Relaxed structures from a DFT study of N on O's site in amorphous In-Ga-Zn oxide (In:Ga:Zn = 2:1:2)

They can include metastable forms and reference structures, such as a clean host or a free molecule. Learned potentials proposed many of the starting structures, and made any amorphous part.

A periodic cell (Ga14In28NO90Zn28, charge +1), relaxed in r2SCAN:
161
Lattice="12.6937 0 0 0 12.6937 0 0 0 12.6937" pbc="T T T"
Zn 12.195 4.437 0.123
O 10.019 0.38 0.182
In 10.461 9.146 0.249
Zn 6.886 10.043 0.321
O 8.808 10.6 0.426
Ga 5.732 6.668 0.574
O 6.971 8.166 0.579
O 0.401 12.573 0.619
O 3.902 6.548 0.683
O 2.798 1.83 1.166
In 2.659 4.424 1.191
O 1.701 8.605 1.279
In 1.144 10.62 1.259
Ga 4.66 2.045 1.36
O 5.856 11.29 1.437
In 11.565 1.212 1.471
O 4.676 3.873 1.539
Ga 9.108 12.043 1.558
In 12.566 7.392 1.681
O 11.915 9.876 1.684
In 8.147 2.873 1.769
O 11.912 5.193 1.843
O 10.095 7.838 1.888
O 7.937 0.792 2.064
O 1.706 6.161 2.096
Ga 2.98 7.511 2.107
In 8.194 7.181 2.152
O 6.27 6.294 2.289
O 10.156 2.735 2.355
In 4.111 10.838 2.508
O 10.592 12.295 2.724
O 5.104 0.953 2.752
O 2.199 11.598 2.877
Ga 6.556 12.359 2.914
Ga 10.708 4.384 2.974
In 1.978 1.484 3.063
O 2.133 3.61 3.088
O 12.665 1.503 3.196
O 9.281 5.558 3.23
N 3.893 8.823 3.165
O 8.143 11.344 3.188
O 7.145 3.684 3.279
Zn 11.36 10.567 3.397
In 5.274 4.696 3.458
O 7.535 8.374 3.747
In 0.954 5.172 3.76
O 12.412 7.228 3.785
O 3.849 6.254 3.901
Zn 10.414 7.25 3.888
In 5.597 7.705 4.024
In 9.27 0.543 4.077
O 2.802 8.889 4.221
O 5.262 11.497 4.191
O 11.866 4.195 4.514
O 10.389 9.178 4.517
In 8.498 9.947 4.688
Zn 1.962 10.842 4.732
O 7.259 0.877 4.811
O 4.994 2.999 4.849
In 4.77 0.83 4.884
O 2.684 0.897 4.944
Zn 11.993 2.162 4.857
Zn 6.976 2.807 4.959
Zn 8.271 5.436 4.997
O 6.404 5.908 5.01
O 12.677 10.623 4.977
O 10.086 2.08 5.144
Zn 12.366 8.692 5.109
O 1.289 5.782 5.726
O 9.929 6.261 5.67
In 3.036 7.232 5.715
O 9.588 11.878 5.691
O 4.973 8.279 6.074
O 12.675 0.902 6.247
O 7.185 10.467 6.196
Zn 4.083 3.726 6.34
O 7.967 3.821 6.283
In 11.822 5.45 6.311
O 3.022 10.938 6.33
In 5.042 10.492 6.38
Ga 1.73 1.413 6.452
O 2.117 3.214 6.582
O 11.958 7.631 6.648
In 11.527 11.716 6.564
In 7.597 12.551 6.637
O 5.401 0.028 6.739
Ga 9.519 2.862 6.653
Zn 6.176 6.814 6.732
O 3.676 5.574 7.038
O 7.87 7.737 7.23
In 9.965 7.698 7.229
O 10.803 3.891 7.424
Ga 1.91 4.888 7.374
O 2.054 8.198 7.381
O 8.519 1.683 7.771
O 5.033 2.831 7.797
Zn 2.093 10.243 7.848
O 9.939 9.668 7.909
O 2.301 0.862 8.15
Zn 4.375 0.946 8.116
O 0.229 10.85 8.079
In 6.974 3.443 8.231
O 6.373 5.537 8.196
O 0.38 5.589 8.223
Zn 0.371 7.606 8.202
In 7.82 9.659 8.157
O 8.131 11.833 8.531
O 11.025 12.57 8.51
O 5.853 10.505 8.573
Zn 0.436 12.662 8.778
Zn 7.876 6.528 8.978
Ga 9.462 0.645 9.067
O 9.904 6.472 9.051
Zn 2.883 7.873 9.064
O 2.642 4.395 9.184
In 4.577 5.136 9.162
Zn 11.308 10.096 9.226
Zn 2.11 2.479 9.328
In 10.393 4.298 9.425
O 3.146 9.819 9.483
O 8.312 4.241 9.626
O 5.477 0.663 9.709
O 0.306 3.152 9.712
O 12.052 8.272 9.704
O 7.205 8.324 9.801
Ga 6.725 12.021 9.784
O 4.424 7.087 9.89
O 10.339 2.145 10.133
In 5.278 9.184 10.108
In 0.971 5.121 10.338
O 5.617 3.629 10.356
O 8.353 0.359 10.627
O 1.78 7.104 10.595
O 0.427 0.486 10.654
Ga 10.908 7.085 10.668
Ga 12.087 2.046 10.806
O 3.111 1.871 10.872
Ga 4.94 2.014 10.871
O 11.514 5.283 10.95
O 10.864 10.596 11.123
Zn 7.226 4.262 11.305
Zn 0.633 8.528 11.286
O 6.329 10.99 11.29
Zn 2.948 10.329 11.366
Zn 7.718 7.548 11.497
O 9.533 7.912 11.528
Zn 9.336 11.663 11.502
Zn 3.384 7.331 11.677
Zn 12.321 11.682 11.672
Zn 9.183 1.809 11.762
O 6.62 5.979 11.845
O 1.044 10.314 11.78
O 4.318 9.022 11.955
In 2.056 0.722 12.236
O 1.405 4.54 12.296
O 11.993 7.668 12.384
Zn 5.193 12.149 12.435
O 5.484 1.4 12.537
O 8.3 3.276 12.509
O 11.938 2.533 12.556
O 3.299 11.766 12.662

A periodic cell (Ga14In28NO90Zn28, charge +1), relaxed in HSE06:
161
Lattice="12.6937 0 0 0 12.6937 0 0 0 12.6937" pbc="T T T"
Zn 12.219 4.445 0.129
O 10.019 0.4 0.192
In 10.466 9.146 0.249
Zn 6.891 10.07 0.33
O 8.818 10.614 0.439
Ga 5.751 6.662 0.577
O 6.949 8.188 0.594
O 0.397 12.57 0.612
O 3.919 6.562 0.653
O 2.802 1.79 1.208
In 2.671 4.492 1.2
O 1.702 8.619 1.195
In 1.155 10.629 1.223
Ga 4.652 2.045 1.38
In 11.57 1.219 1.463
O 5.828 11.29 1.456
O 4.644 3.871 1.578
Ga 9.12 12.057 1.566
In 12.58 7.426 1.679
O 11.938 9.859 1.678
In 8.179 2.86 1.783
O 11.936 5.235 1.84
O 10.053 7.87 1.883
Ga 2.979 7.572 2.013
O 7.96 0.792 2.087
O 1.737 6.217 2.12
In 8.171 7.213 2.169
O 10.19 2.785 2.311
O 6.276 6.286 2.289
In 4.144 10.775 2.571
O 10.593 12.298 2.73
O 5.154 0.985 2.776
O 2.228 11.484 2.855
Ga 6.563 12.368 2.917
Ga 10.723 4.423 2.954
In 1.964 1.591 3.086
O 2.074 3.674 3.053
O 12.665 1.497 3.181
O 9.297 5.589 3.226
N 3.879 8.764 3.184
O 8.144 11.344 3.197
O 7.168 3.679 3.276
Zn 11.36 10.554 3.386
In 5.307 4.678 3.476
O 7.481 8.393 3.742
In 0.935 5.236 3.759
O 12.404 7.255 3.771
Zn 10.408 7.259 3.877
O 3.9 6.182 3.992
In 5.577 7.655 4.04
In 9.275 0.494 4.107
O 2.801 8.815 4.204
O 5.277 11.502 4.198
O 11.864 4.222 4.504
O 10.358 9.181 4.505
In 8.471 9.935 4.682
Zn 1.948 10.774 4.706
O 7.281 0.854 4.826
Zn 11.98 2.178 4.828
In 4.762 0.819 4.878
O 2.686 0.931 4.918
Zn 6.99 2.779 4.944
O 5.01 2.982 4.865
Zn 8.299 5.415 4.993
O 6.445 5.9 5.018
O 12.662 10.612 4.981
O 10.079 2.071 5.119
Zn 12.316 8.69 5.142
O 1.276 5.782 5.728
O 9.932 6.261 5.688
In 3.047 7.203 5.725
O 9.607 11.866 5.716
O 4.971 8.273 6.074
O 12.685 0.92 6.221
O 7.186 10.47 6.198
Zn 4.096 3.727 6.346
O 7.982 3.794 6.274
In 11.814 5.443 6.317
O 3.034 10.903 6.291
Ga 1.738 1.421 6.445
In 5.047 10.482 6.401
Ga 9.532 2.839 6.643
O 2.132 3.215 6.574
In 11.554 11.752 6.552
In 7.59 12.54 6.645
O 5.396 0.033 6.729
Zn 6.184 6.806 6.729
O 11.927 7.616 6.67
O 3.671 5.567 7.057
O 7.856 7.753 7.247
In 9.943 7.669 7.262
O 10.786 3.892 7.429
Ga 1.909 4.878 7.373
O 2.043 8.175 7.367
O 8.539 1.663 7.752
O 5.059 2.856 7.822
Zn 2.084 10.223 7.809
O 9.909 9.623 7.951
O 2.31 0.872 8.136
Zn 4.404 0.961 8.123
O 0.226 10.86 8.063
In 6.996 3.461 8.2
O 6.379 5.531 8.212
O 0.375 5.565 8.212
Zn 0.368 7.575 8.203
In 7.813 9.67 8.164
O 8.112 11.836 8.535
O 11.032 12.582 8.489
O 5.849 10.498 8.561
Zn 0.44 12.66 8.785
Zn 7.828 6.585 8.99
Zn 2.899 7.87 9.042
Ga 9.475 0.648 9.056
O 9.848 6.449 9.076
O 2.638 4.395 9.181
In 4.575 5.114 9.163
Zn 11.302 10.073 9.224
Zn 2.115 2.476 9.34
In 10.36 4.292 9.426
O 3.153 9.814 9.439
O 8.301 4.138 9.643
O 5.486 0.683 9.729
O 0.32 3.155 9.729
O 12.035 8.244 9.704
O 7.195 8.355 9.825
Ga 6.74 12.05 9.81
O 4.438 7.074 9.862
O 10.355 2.143 10.138
In 5.27 9.199 10.094
In 0.972 5.115 10.333
O 5.554 3.66 10.419
O 8.378 0.353 10.614
O 1.779 7.098 10.565
O 0.426 0.495 10.653
Ga 10.893 7.072 10.671
Ga 12.095 2.054 10.813
O 3.098 1.87 10.891
Ga 4.921 2.025 10.895
O 11.508 5.276 10.927
O 10.868 10.598 11.123
Zn 7.206 4.253 11.312
Zn 0.62 8.501 11.287
Zn 2.924 10.335 11.313
O 6.326 11.01 11.295
Zn 7.722 7.589 11.525
O 9.541 7.924 11.532
Zn 9.354 11.672 11.521
Zn 3.406 7.321 11.626
Zn 9.173 1.817 11.745
Zn 12.335 11.68 11.655
O 1.029 10.298 11.753
O 6.669 5.989 11.868
O 4.298 9.03 11.91
In 2.047 0.735 12.254
O 1.426 4.589 12.304
O 11.982 7.657 12.398
Zn 5.157 12.144 12.447
O 8.254 3.241 12.526
O 5.454 1.397 12.555
O 11.984 2.537 12.563
O 3.265 11.775 12.588

A periodic cell (Ga14In28NO90Zn28, net moment 1 μB), relaxed in r2SCAN:
161
Lattice="12.6937 0 0 0 12.6937 0 0 0 12.6937" pbc="T T T"
Zn 12.166 4.383 0.084
O 10.031 0.332 0.179
In 10.425 9.113 0.218
Zn 6.847 9.964 0.326
O 3.88 6.323 0.352
O 8.79 10.553 0.431
Ga 5.648 6.595 0.452
O 6.942 8.059 0.455
O 0.401 12.586 0.61
O 2.8 1.789 1.187
In 2.743 4.68 1.16
O 1.841 8.646 1.236
In 1.097 10.624 1.246
Ga 4.645 2.054 1.351
O 5.943 11.353 1.372
In 11.569 1.198 1.461
O 4.682 3.866 1.557
In 12.482 7.346 1.64
Ga 9.121 12.001 1.562
O 11.927 9.78 1.719
In 8.144 2.858 1.778
O 11.89 5.154 1.795
O 10.083 7.794 1.846
In 8.194 7.073 2.047
O 7.98 0.779 2.075
O 6.286 6.176 2.14
O 1.689 6.314 2.142
O 10.164 2.71 2.33
In 4.143 10.889 2.356
O 5.13 0.979 2.748
Ga 2.741 7.766 2.741
N 4.364 8.816 2.659
O 10.615 12.247 2.721
O 2.215 11.434 2.863
Ga 6.572 12.375 2.911
O 2.196 3.766 3.046
Ga 10.7 4.363 2.963
In 1.987 1.692 3.085
O 12.68 1.553 3.171
O 9.258 5.517 3.212
O 8.145 11.324 3.181
O 7.135 3.654 3.291
Zn 11.353 10.48 3.446
In 5.253 4.691 3.455
In 0.892 5.21 3.736
O 12.3 7.093 3.731
O 7.627 8.263 3.681
O 3.832 6.396 3.87
Zn 10.348 7.238 3.903
In 5.665 7.678 3.953
In 9.291 0.53 4.066
O 5.244 11.502 4.123
O 2 8.547 4.355
O 11.856 4.167 4.487
O 10.367 9.113 4.563
In 8.491 9.891 4.632
Zn 1.913 10.663 4.664
O 7.262 0.869 4.794
In 4.763 0.844 4.873
Zn 11.978 2.156 4.851
O 4.967 3.032 4.868
O 2.682 1.062 4.951
Zn 6.954 2.802 4.986
Zn 8.238 5.434 5.008
O 6.358 5.889 5
Zn 0.001 8.549 5.021
O 12.631 10.599 4.986
O 10.067 2.107 5.11
O 9.93 6.186 5.667
O 9.622 11.902 5.692
O 1.265 5.639 5.766
In 2.998 7.268 5.779
O 4.948 8.312 5.932
O 7.206 10.455 6.135
O 12.687 0.95 6.249
O 3.031 10.847 6.201
O 7.96 3.819 6.305
In 11.86 5.419 6.322
In 5.064 10.488 6.281
Ga 1.746 1.427 6.512
Zn 4.212 3.74 6.489
In 11.578 11.716 6.549
Ga 9.521 2.869 6.643
O 11.994 7.596 6.578
In 7.629 12.54 6.612
O 5.407 12.64 6.683
Zn 5.972 6.738 6.788
O 3.748 5.6 6.885
O 2.241 3.157 7.053
O 7.826 7.697 7.133
In 9.971 7.732 7.086
O 10.859 3.857 7.404
Ga 2.054 4.992 7.479
O 2.06 8.187 7.479
O 8.582 1.645 7.743
O 5.176 2.592 7.698
Zn 2.146 10.219 7.774
O 9.912 9.642 7.866
O 0.275 10.817 8.04
O 2.351 0.723 8.141
Zn 4.393 0.803 8.113
In 7.8 9.626 8.088
Zn 0.335 7.643 8.182
In 6.956 3.434 8.273
O 6.355 5.5 8.271
O 0.5 5.646 8.319
O 5.864 10.519 8.536
O 8.15 11.81 8.507
O 11.035 12.413 8.567
Zn 7.91 6.557 8.846
Zn 0.64 12.53 8.829
Ga 9.506 0.613 9.045
O 9.926 6.473 8.963
Zn 2.274 2.624 9.192
Zn 11.239 10.2 9.178
O 2.887 4.637 9.331
Zn 2.793 7.965 9.269
In 10.441 4.306 9.392
O 4.577 7.381 9.363
O 3.12 9.96 9.473
O 8.379 4.183 9.619
O 0.472 3.207 9.728
O 11.992 8.321 9.666
O 7.258 8.362 9.749
Ga 6.743 11.976 9.734
O 5.435 0.561 9.755
In 4.82 5.415 9.751
O 10.435 2.135 10.059
In 5.273 9.218 10.087
O 5.729 3.544 10.332
In 1.096 5.203 10.412
O 8.399 0.387 10.601
O 0.463 0.47 10.647
Ga 10.889 7.072 10.597
Ga 12.189 2.074 10.723
O 3.119 1.911 10.816
Ga 4.946 1.982 10.85
O 1.837 7.231 10.8
O 11.549 5.299 10.911
O 10.832 10.58 11.141
Zn 0.536 8.653 11.183
Zn 7.335 4.233 11.302
Zn 2.964 10.488 11.306
O 6.408 10.967 11.268
Zn 7.679 7.499 11.385
O 6.407 5.938 11.546
Zn 9.274 11.644 11.506
O 9.511 7.744 11.577
Zn 9.323 1.825 11.737
Zn 12.268 11.722 11.675
O 1.045 10.382 11.771
O 4.308 9.131 11.952
In 2.069 0.763 12.219
O 1.373 4.522 12.352
O 12.002 7.719 12.351
Zn 2.916 7.849 12.401
Zn 5.282 12.178 12.371
O 5.498 1.433 12.532
O 11.869 2.494 12.483
O 8.39 3.277 12.52
O 3.364 11.842 12.649

A periodic cell (Ga14In28NO90Zn28, net moment 1 μB), relaxed in HSE06:
161
Lattice="12.6937 0 0 0 12.6937 0 0 0 12.6937" pbc="T T T"
Zn 12.196 4.381 0.087
O 10.03 0.354 0.188
In 10.435 9.112 0.22
Zn 6.861 9.995 0.324
O 3.899 6.35 0.405
O 8.808 10.567 0.442
Ga 5.67 6.6 0.459
O 6.937 8.087 0.482
O 0.409 12.569 0.608
O 2.808 1.741 1.221
In 2.742 4.723 1.172
O 1.859 8.64 1.238
In 1.111 10.607 1.232
In 11.577 1.196 1.449
Ga 4.639 2.055 1.366
O 5.927 11.365 1.385
O 4.645 3.864 1.591
In 12.486 7.359 1.644
Ga 9.132 12.014 1.568
O 11.943 9.774 1.715
In 8.173 2.846 1.787
O 11.89 5.183 1.779
O 10.059 7.816 1.84
O 8 0.78 2.094
O 6.305 6.177 2.143
In 8.187 7.102 2.061
O 1.681 6.33 2.163
O 10.19 2.746 2.293
In 4.169 10.867 2.396
N 4.37 8.806 2.688
O 10.614 12.253 2.726
O 5.171 1.008 2.764
Ga 2.74 7.768 2.751
O 2.237 11.365 2.847
Ga 10.704 4.393 2.94
Ga 6.582 12.388 2.915
O 2.14 3.792 3.018
In 1.971 1.742 3.092
O 12.681 1.539 3.157
O 9.267 5.542 3.209
O 8.147 11.328 3.191
O 7.153 3.654 3.28
Zn 11.354 10.476 3.442
In 5.279 4.691 3.451
In 0.872 5.235 3.74
O 12.287 7.108 3.723
O 7.605 8.266 3.696
O 3.844 6.385 3.877
Zn 10.34 7.255 3.909
In 5.66 7.66 3.96
In 9.296 0.494 4.088
O 5.252 11.517 4.126
O 2 8.517 4.373
O 11.842 4.183 4.473
O 10.341 9.131 4.549
In 8.471 9.886 4.628
Zn 1.91 10.628 4.656
O 7.281 0.856 4.803
Zn 11.964 2.161 4.821
In 4.759 0.845 4.862
O 2.687 1.084 4.931
O 4.975 3.031 4.864
Zn 6.958 2.786 4.966
Zn 8.247 5.409 4.99
O 6.367 5.881 4.994
Zn 12.685 8.538 5.04
O 12.628 10.59 4.992
O 10.059 2.098 5.091
O 9.916 6.194 5.681
O 9.641 11.903 5.715
O 1.232 5.635 5.763
In 3.011 7.262 5.784
O 4.949 8.311 5.927
O 7.205 10.461 6.135
O 0.003 0.96 6.228
O 3.047 10.82 6.187
O 7.964 3.797 6.297
In 11.836 5.416 6.313
In 5.071 10.493 6.29
Ga 1.751 1.434 6.498
Zn 4.203 3.736 6.479
In 11.603 11.742 6.544
Ga 9.525 2.852 6.631
O 11.963 7.582 6.588
In 7.631 12.534 6.613
O 5.408 12.653 6.667
Zn 6.008 6.749 6.767
O 3.721 5.596 6.886
O 2.237 3.161 7.024
O 7.813 7.719 7.145
In 9.951 7.709 7.119
O 10.835 3.866 7.404
Ga 2.028 4.983 7.462
O 2.053 8.159 7.48
O 8.601 1.627 7.727
O 5.186 2.623 7.713
Zn 2.143 10.188 7.753
O 9.884 9.603 7.903
O 0.285 10.834 8.028
O 2.364 0.742 8.124
Zn 4.422 0.822 8.111
In 7.791 9.639 8.096
Zn 0.325 7.614 8.178
In 6.968 3.446 8.256
O 6.364 5.499 8.264
O 0.487 5.627 8.315
O 5.86 10.514 8.534
O 8.127 11.813 8.502
O 11.027 12.394 8.554
Zn 0.684 12.527 8.833
Zn 7.868 6.609 8.864
Ga 9.513 0.605 9.033
O 9.878 6.454 8.98
Zn 2.267 2.624 9.199
Zn 11.23 10.2 9.171
O 2.865 4.631 9.312
Zn 2.807 7.958 9.268
In 10.413 4.296 9.392
O 4.584 7.358 9.397
O 3.128 9.947 9.446
O 8.369 4.099 9.632
O 0.475 3.205 9.741
In 4.793 5.386 9.686
O 11.979 8.302 9.662
Ga 6.744 11.988 9.746
O 5.454 0.587 9.759
O 7.251 8.382 9.766
O 10.447 2.127 10.066
In 5.267 9.214 10.075
O 5.686 3.573 10.355
In 1.089 5.198 10.403
O 8.42 0.367 10.587
O 0.472 0.468 10.642
Ga 10.872 7.063 10.591
Ga 12.195 2.068 10.728
O 3.11 1.907 10.825
O 1.833 7.222 10.789
Ga 4.932 1.995 10.861
O 11.535 5.293 10.887
O 10.852 10.579 11.147
Zn 0.518 8.624 11.184
Zn 7.315 4.231 11.307
Zn 2.957 10.481 11.279
O 6.403 10.985 11.272
Zn 7.684 7.532 11.418
Zn 9.306 11.648 11.52
O 6.455 5.954 11.582
O 9.52 7.773 11.568
Zn 9.29 1.821 11.716
Zn 12.302 11.706 11.668
O 1.051 10.349 11.771
O 4.302 9.133 11.919
In 2.066 0.769 12.232
O 1.396 4.566 12.349
O 11.995 7.708 12.369
Zn 2.93 7.842 12.39
Zn 5.261 12.184 12.378
O 5.477 1.445 12.54
O 11.943 2.484 12.493
O 8.35 3.245 12.529
O 3.35 11.855 12.59

A periodic cell (Ga14In28NO90Zn28, charge -1), relaxed in r2SCAN:
161
Lattice="12.6937 0 0 0 12.6937 0 0 0 12.6937" pbc="T T T"
Zn 12.252 4.381 0.125
O 10.039 0.366 0.172
In 10.401 9.089 0.214
Zn 6.873 10.103 0.178
O 3.979 6.375 0.279
O 8.798 10.597 0.413
O 6.905 8.189 0.458
O 0.371 12.554 0.644
Ga 5.219 7.526 1.012
O 2.804 1.738 1.246
In 2.824 4.791 1.172
In 1.154 10.63 1.242
O 1.819 8.633 1.256
Ga 4.626 2.08 1.427
O 5.903 11.351 1.42
In 11.567 1.209 1.476
O 4.674 3.88 1.63
Ga 9.114 12.031 1.552
In 12.499 7.41 1.674
O 11.946 9.772 1.695
In 8.124 2.869 1.762
O 11.905 5.189 1.804
O 10.013 7.831 1.86
In 8.118 7.116 2.044
O 7.97 0.791 2.077
O 1.701 6.349 2.172
O 6.196 6.34 2.21
O 10.159 2.759 2.267
N 4.47 8.595 2.452
In 4.214 10.65 2.481
O 10.607 12.263 2.716
O 5.174 1.02 2.812
Ga 2.754 7.791 2.805
Ga 10.674 4.405 2.932
O 2.291 11.309 2.891
Ga 6.55 12.364 2.93
O 2.16 3.811 3.02
In 1.971 1.763 3.126
O 12.67 1.548 3.197
O 9.242 5.554 3.219
O 8.146 11.335 3.196
O 7.153 3.706 3.285
Zn 11.38 10.508 3.407
In 5.27 4.766 3.475
In 0.853 5.233 3.727
O 12.248 7.097 3.756
O 7.657 8.264 3.786
Zn 10.276 7.269 3.911
O 3.789 6.387 3.952
In 9.263 0.495 4.08
In 5.658 7.72 4.051
O 5.253 11.464 4.165
O 1.959 8.542 4.389
O 11.802 4.177 4.469
O 10.413 9.155 4.507
In 8.535 9.919 4.679
Zn 1.904 10.624 4.697
O 7.246 0.84 4.811
In 4.741 0.846 4.9
Zn 11.953 2.173 4.859
Zn 6.923 2.775 4.938
O 4.949 3.062 4.862
O 2.66 1.071 4.971
Zn 8.196 5.397 4.999
O 12.621 10.626 5
O 10.049 2.074 5.096
O 6.342 5.917 5.063
Zn 12.56 8.569 5.064
O 9.828 6.224 5.716
O 9.598 11.865 5.706
O 1.185 5.617 5.776
In 2.957 7.265 5.802
O 4.92 8.311 6.005
O 7.214 10.369 6.208
O 3.009 10.826 6.247
O 12.655 0.954 6.258
O 7.938 3.758 6.267
In 11.785 5.432 6.285
In 5.049 10.469 6.373
Ga 1.713 1.42 6.534
Zn 4.243 3.809 6.496
Ga 9.494 2.842 6.631
O 11.896 7.584 6.632
In 11.571 11.721 6.56
In 7.598 12.481 6.626
O 5.391 12.622 6.683
O 3.654 5.604 6.906
Zn 5.971 6.757 6.887
O 2.196 3.136 7.097
In 9.873 7.609 7.295
O 10.861 3.817 7.362
Ga 1.984 4.966 7.473
O 2.013 8.159 7.51
O 5.079 2.527 7.647
O 7.733 7.564 7.587
O 8.57 1.588 7.72
Zn 2.116 10.177 7.805
O 9.859 9.588 7.878
O 2.32 0.682 8.147
Zn 4.34 0.759 8.114
O 6.228 5.258 8.102
O 0.247 10.786 8.064
In 6.893 3.255 8.24
Zn 0.293 7.599 8.206
In 7.76 9.611 8.228
O 0.456 5.611 8.348
O 5.755 10.565 8.533
O 8.083 11.807 8.547
O 10.987 12.367 8.569
Zn 0.668 12.472 8.866
Ga 9.462 0.564 9.046
Zn 7.87 6.078 9.014
O 9.944 6.331 9.061
Zn 2.285 2.636 9.195
O 4.697 7.435 9.247
Zn 2.866 7.911 9.239
Zn 11.195 10.159 9.173
In 10.529 4.214 9.383
O 2.898 4.648 9.352
O 8.421 4.021 9.465
O 3.084 9.921 9.518
O 5.474 0.675 9.697
O 0.453 3.18 9.733
In 4.87 5.432 9.709
O 11.916 8.262 9.678
Ga 6.652 11.976 9.762
O 10.449 2.091 10.109
O 7.331 9.083 10.201
In 5.227 9.277 10.152
O 5.718 3.534 10.362
In 1.106 5.18 10.417
O 8.384 0.372 10.62
O 0.446 0.424 10.661
Ga 10.875 6.985 10.684
O 1.808 7.231 10.733
O 3.087 1.894 10.829
Ga 12.201 2.037 10.755
O 6.799 6.004 10.769
Ga 4.918 1.991 10.883
O 11.571 5.221 10.967
Zn 0.479 8.636 11.145
O 10.829 10.548 11.142
Zn 7.383 4.24 11.222
Zn 2.92 10.45 11.341
O 6.152 11.164 11.342
Zn 7.629 7.607 11.361
Zn 9.298 11.637 11.479
O 9.491 7.671 11.64
Zn 9.246 1.803 11.727
Zn 12.253 11.688 11.712
O 1.001 10.334 11.771
O 4.257 9.036 12.019
In 2.001 0.808 12.259
O 1.446 4.597 12.373
O 12.001 7.681 12.364
Zn 2.777 7.763 12.377
O 12.099 2.465 12.535
O 8.358 3.282 12.493
Zn 5.102 12.254 12.537
O 5.448 1.477 12.585
O 3.215 11.827 12.645

A periodic cell (Ga14In28NO90Zn28, charge -1), relaxed in HSE06:
161
Lattice="12.6937 0 0 0 12.6937 0 0 0 12.6937" pbc="T T T"
Zn 12.253 4.387 0.114
O 10.043 0.38 0.189
In 10.4 9.086 0.218
Zn 6.879 10.107 0.188
O 3.976 6.377 0.308
O 8.807 10.606 0.428
O 6.893 8.189 0.468
O 0.384 12.549 0.647
Ga 5.222 7.512 1.035
In 2.808 4.809 1.186
In 1.151 10.615 1.243
O 2.807 1.703 1.279
O 1.815 8.623 1.262
Ga 4.62 2.08 1.441
O 5.898 11.353 1.43
In 11.576 1.211 1.468
Ga 9.125 12.04 1.562
O 4.63 3.877 1.664
In 12.521 7.423 1.671
O 11.95 9.771 1.702
In 8.15 2.852 1.759
O 11.9 5.219 1.785
O 9.975 7.854 1.856
O 7.986 0.789 2.093
In 8.103 7.134 2.06
O 10.178 2.788 2.236
O 6.204 6.333 2.214
O 1.701 6.355 2.194
N 4.471 8.586 2.462
In 4.236 10.632 2.498
O 10.605 12.271 2.726
O 5.202 1.035 2.822
Ga 2.756 7.791 2.815
Ga 10.674 4.432 2.906
O 2.309 11.249 2.876
Ga 6.558 12.369 2.933
O 2.105 3.826 3.003
In 1.957 1.796 3.134
O 12.671 1.538 3.184
O 9.241 5.57 3.209
O 8.149 11.338 3.209
O 7.156 3.693 3.257
Zn 11.373 10.508 3.414
In 5.287 4.761 3.474
In 0.833 5.253 3.733
O 12.242 7.116 3.742
O 7.625 8.278 3.786
Zn 10.274 7.284 3.895
O 3.802 6.381 3.96
In 9.267 0.466 4.102
In 5.645 7.707 4.053
O 5.258 11.472 4.161
O 11.784 4.193 4.449
O 1.963 8.517 4.404
O 10.387 9.165 4.507
In 8.515 9.913 4.676
Zn 1.899 10.596 4.691
O 7.263 0.83 4.821
Zn 11.94 2.18 4.83
In 4.74 0.844 4.888
Zn 6.932 2.765 4.913
O 4.96 3.059 4.861
O 2.667 1.097 4.961
Zn 8.207 5.388 4.987
O 6.351 5.914 5.05
O 12.615 10.62 5.014
O 10.045 2.063 5.086
Zn 12.544 8.565 5.079
O 9.821 6.237 5.716
O 9.614 11.866 5.727
O 1.146 5.6 5.777
In 2.972 7.265 5.808
O 4.925 8.312 5.997
O 12.668 0.971 6.242
O 7.214 10.371 6.211
O 3.024 10.801 6.233
O 7.947 3.745 6.253
In 11.759 5.43 6.267
In 5.054 10.472 6.371
Ga 1.722 1.433 6.53
Zn 4.236 3.797 6.495
Ga 9.499 2.83 6.623
O 11.876 7.569 6.638
In 11.596 11.757 6.567
In 7.6 12.473 6.624
O 5.394 12.623 6.664
O 3.629 5.597 6.889
Zn 5.999 6.756 6.867
O 2.205 3.142 7.094
In 9.862 7.601 7.303
O 10.845 3.832 7.357
Ga 1.969 4.966 7.464
O 2.005 8.138 7.509
O 7.731 7.569 7.584
O 8.58 1.582 7.709
O 5.108 2.537 7.651
Zn 2.116 10.149 7.784
O 9.831 9.558 7.908
O 2.349 0.699 8.132
Zn 4.372 0.77 8.109
O 6.224 5.262 8.098
O 0.264 10.82 8.06
In 6.908 3.276 8.215
Zn 0.279 7.578 8.206
In 7.749 9.607 8.233
O 0.466 5.604 8.363
O 5.743 10.554 8.531
O 8.049 11.811 8.546
O 10.954 12.336 8.56
Zn 0.763 12.46 8.891
Ga 9.452 0.554 9.035
Zn 7.86 6.087 9.02
O 9.932 6.327 9.058
Zn 2.301 2.656 9.208
Zn 2.854 7.906 9.247
Zn 11.175 10.18 9.171
O 4.676 7.414 9.277
In 10.516 4.219 9.377
O 2.908 4.658 9.356
O 8.417 4.011 9.454
O 3.083 9.916 9.503
O 5.46 0.664 9.719
O 0.476 3.187 9.748
In 4.878 5.422 9.702
O 11.908 8.264 9.678
Ga 6.624 11.958 9.753
O 10.472 2.11 10.097
In 5.212 9.258 10.14
O 7.296 9.057 10.184
O 5.704 3.537 10.369
In 1.117 5.182 10.418
O 8.418 0.372 10.611
O 0.458 0.429 10.663
Ga 10.865 6.99 10.672
O 1.795 7.233 10.743
O 3.084 1.899 10.847
Ga 12.215 2.043 10.752
O 6.811 6 10.767
Ga 4.913 1.995 10.893
O 11.564 5.227 10.947
Zn 7.376 4.227 11.214
Zn 0.458 8.628 11.154
O 10.841 10.554 11.157
Zn 2.919 10.445 11.332
O 6.175 11.165 11.347
Zn 7.626 7.61 11.377
Zn 9.315 11.647 11.5
O 9.494 7.695 11.624
Zn 9.264 1.809 11.709
Zn 12.278 11.685 11.712
O 1.01 10.319 11.785
O 4.248 9.043 11.998
In 2.011 0.808 12.274
O 1.449 4.621 12.376
O 11.987 7.684 12.384
Zn 2.788 7.76 12.376
O 12.11 2.464 12.533
O 8.34 3.261 12.495
Zn 5.113 12.255 12.534
O 5.432 1.487 12.596
O 3.226 11.846 12.602
